Relaxed surfaces of MgIr2Sn2 (P-3m1)

Miller indices refer to the conventional cell with roughly a = 4.4 Å, c = 5.5 Å. A slab's termination, or an adsorbate's site, needn't be the most stable one. Unless it was free, the lattice is the bulk crystal's, which may come from another functional.

A (11-20) slab with CO added as an adsorbate (1 C, 8 Ir, 4 Mg, 1 O and 8 Sn atoms), relaxed in RPBE with the first 10 atoms held:
22
Lattice="5.5173 0 0 0 7.8707 0 0 0 21.1363" pbc="T T F"
Mg 0 0 5.831
Sn 1.904 2.65 5.848
Sn 3.613 5.22 5.848
Ir 4.64 2.646 6.077
Ir 0.877 5.225 6.077
Ir 0.982 1.286 8.114
Ir 4.536 6.585 8.114
Sn 3.683 1.329 8.203
Sn 1.835 6.541 8.203
Mg 0 3.935 8.263
Mg 0.017 0.02 10.392
Sn 3.665 5.269 10.415
Sn 1.807 2.626 10.459
Ir 4.545 2.628 10.537
Ir 0.958 5.245 10.523
Ir 4.609 6.578 12.529
Sn 3.585 1.244 12.69
Mg 5.444 3.975 12.825
Sn 1.855 6.519 12.826
Ir 0.802 1.41 12.952
C 0.981 1.594 14.788
O 1.111 1.715 15.943

A (11-20) slab with CO added as an adsorbate (1 C, 8 Ir, 4 Mg, 1 O and 8 Sn atoms), relaxed in RPBE with the first 10 atoms held:
22
Lattice="5.5173 0 0 0 7.8707 0 0 0 21.1363" pbc="T T F"
Mg 0 0 5.831
Sn 1.904 2.65 5.848
Sn 3.613 5.22 5.848
Ir 4.64 2.646 6.077
Ir 0.877 5.225 6.077
Ir 0.982 1.286 8.114
Ir 4.536 6.585 8.114
Sn 3.683 1.329 8.203
Sn 1.835 6.541 8.203
Mg 0 3.935 8.263
Sn 1.79 2.639 10.403
Sn 3.727 5.233 10.4
Mg 0 7.869 10.409
Ir 4.523 2.597 10.568
Ir 0.993 5.272 10.57
Ir 0.685 1.25 12.708
Ir 4.83 6.619 12.716
Sn 3.398 1.446 12.785
Sn 2.119 6.385 12.803
Mg 5.512 3.931 12.851
C 0.012 0.005 14.207
O 0.015 7.87 15.399

A (11-20) slab (8 Ir, 4 Mg and 8 Sn atoms), relaxed in RPBE with the first 10 atoms held:
20
Lattice="5.5173 0 0 0 7.8707 0 0 0 21.1363" pbc="T T F"
Mg 0 0 5.831
Sn 1.904 2.65 5.848
Sn 3.613 5.22 5.848
Ir 4.64 2.646 6.077
Ir 0.877 5.225 6.077
Ir 0.982 1.286 8.114
Ir 4.536 6.585 8.114
Sn 3.683 1.329 8.203
Sn 1.835 6.541 8.203
Mg 0 3.935 8.263
Sn 1.844 2.602 10.43
Sn 3.689 5.251 10.428
Mg 0.007 7.862 10.367
Ir 4.546 2.637 10.516
Ir 0.986 5.218 10.519
Ir 0.892 1.272 12.547
Ir 4.658 6.562 12.55
Sn 3.63 1.269 12.78
Mg 0.015 3.921 12.799
Sn 1.921 6.572 12.787
